Relaxed structures: Fm-3m Co(111) on Cmcm V2B3(010)

5 cells of Co(111) on 3 of V2B3(010), with [1-21] along [101]; the film is strained by +2.8% and −1.5% in the plane and −0.7% along its normal. The learned potential PET-MAD placed the film on the substrate, for up to three pairs of terminations. DFT then relaxed up to 6 Å on each side of the interface, with the rest of the substrate held and the rest of the film rigid, and the same atoms of each slab alone.

The interface (B36Co30V24), relaxed in r2SCAN+rVV10:
90
Lattice="2.9681 3.0202 0 -5.9362 3.0202 0 0 0 43.2" pbc="T T F"
V -2.225 1.508 7.326
V 0.743 1.508 7.326
V -2.225 4.529 7.326
B -3.707 3.015 7.837
B -0.739 3.015 7.837
B 2.229 3.015 7.837
B -5.193 3.02 8.806
B -2.225 3.02 8.806
B 0.743 3.02 8.806
V -0.742 1.511 9.712
V -3.71 4.531 9.712
V -0.742 4.531 9.712
B -5.194 3.019 10.538
B -2.226 3.019 10.538
B 0.742 3.019 10.538
B -3.71 3.02 11.396
B -0.742 3.02 11.396
B 2.226 3.02 11.396
V -2.226 1.51 12.257
V 0.742 1.51 12.257
V -2.226 4.53 12.257
B -3.71 3.02 13.12
B -0.742 3.02 13.12
B 2.226 3.02 13.12
B -5.194 3.02 14.06
B -2.226 3.02 14.06
B 0.742 3.02 14.06
V -0.742 1.51 14.723
V -3.71 4.53 14.723
V -0.742 4.53 14.723
V -5.194 3.02 16.367
V -2.226 3.02 16.367
V 0.742 3.02 16.367
B -0.742 1.51 17.029
B -3.71 4.53 17.029
B -0.742 4.53 17.029
B -2.226 1.51 17.97
B 0.742 1.51 17.97
B -2.226 4.53 17.97
V -3.71 3.02 18.833
V -0.742 3.02 18.833
V 2.226 3.02 18.833
B -2.228 1.508 19.687
B 0.741 1.509 19.688
B -2.226 4.53 19.687
B -0.745 1.506 20.547
B -3.711 4.531 20.548
B -0.744 4.529 20.548
V -5.192 3.021 21.4
V -2.228 3.017 21.398
V 0.734 3.014 21.4
B -0.75 1.494 22.28
B -3.71 4.54 22.279
B -0.745 4.528 22.287
B -2.239 1.49 23.173
B 0.737 1.503 23.175
B -2.219 4.549 23.182
V -3.687 3.041 23.863
V -0.773 2.994 23.865
V 2.215 3.011 23.873
Co 0.193 3.587 25.934
Co -4.061 4.718 25.938
Co -1.709 5.298 25.895
Co -0.45 1.191 25.957
Co -2.246 2.925 25.958
Co -1.817 1.58 27.946
Co 0.545 2.193 27.939
Co -3.624 3.362 27.899
Co -1.228 3.977 27.919
Co -3.037 5.808 27.904
Co -3.202 2.018 29.934
Co -0.825 2.623 29.936
Co 1.552 3.223 29.936
Co -4.98 3.826 29.928
Co -2.607 4.434 29.92
Co -0.406 1.263 31.941
Co -4.561 2.471 31.941
Co -2.187 3.075 31.941
Co 0.188 3.679 31.941
Co -3.968 4.888 31.941
Co -1.791 1.666 33.949
Co 0.583 2.27 33.949
Co -3.572 3.478 33.949
Co -1.198 4.082 33.949
Co -2.978 5.894 33.949
Co -3.176 2.069 35.956
Co -0.802 2.673 35.956
Co 1.573 3.277 35.956
Co -4.957 3.881 35.956
Co -2.583 4.485 35.956

The strained slab of Fm-3m Co(111) alone (Co30), relaxed in r2SCAN+rVV10:
30
Lattice="2.9681 3.0202 0 -5.9362 3.0202 0 0 0 23.04" pbc="T T F"
Co -0.473 1.117 6.543
Co -2.254 2.929 6.543
Co 0.12 3.533 6.543
Co -4.035 4.741 6.543
Co -1.66 5.345 6.543
Co -1.849 1.538 8.481
Co 0.525 2.142 8.481
Co -3.63 3.35 8.481
Co -1.256 3.954 8.481
Co -3.036 5.767 8.481
Co -3.226 1.958 10.516
Co -0.852 2.562 10.516
Co 1.523 3.166 10.516
Co -5.007 3.77 10.516
Co -2.633 4.374 10.516
Co -0.453 1.166 12.524
Co -4.608 2.374 12.524
Co -2.234 2.978 12.524
Co 0.141 3.582 12.524
Co -4.014 4.79 12.524
Co -1.838 1.569 14.531
Co 0.537 2.173 14.531
Co -3.619 3.381 14.531
Co -1.244 3.985 14.531
Co -3.025 5.797 14.531
Co -3.223 1.971 16.539
Co -0.848 2.575 16.539
Co 1.526 3.179 16.539
Co -5.004 3.783 16.539
Co -2.629 4.388 16.539
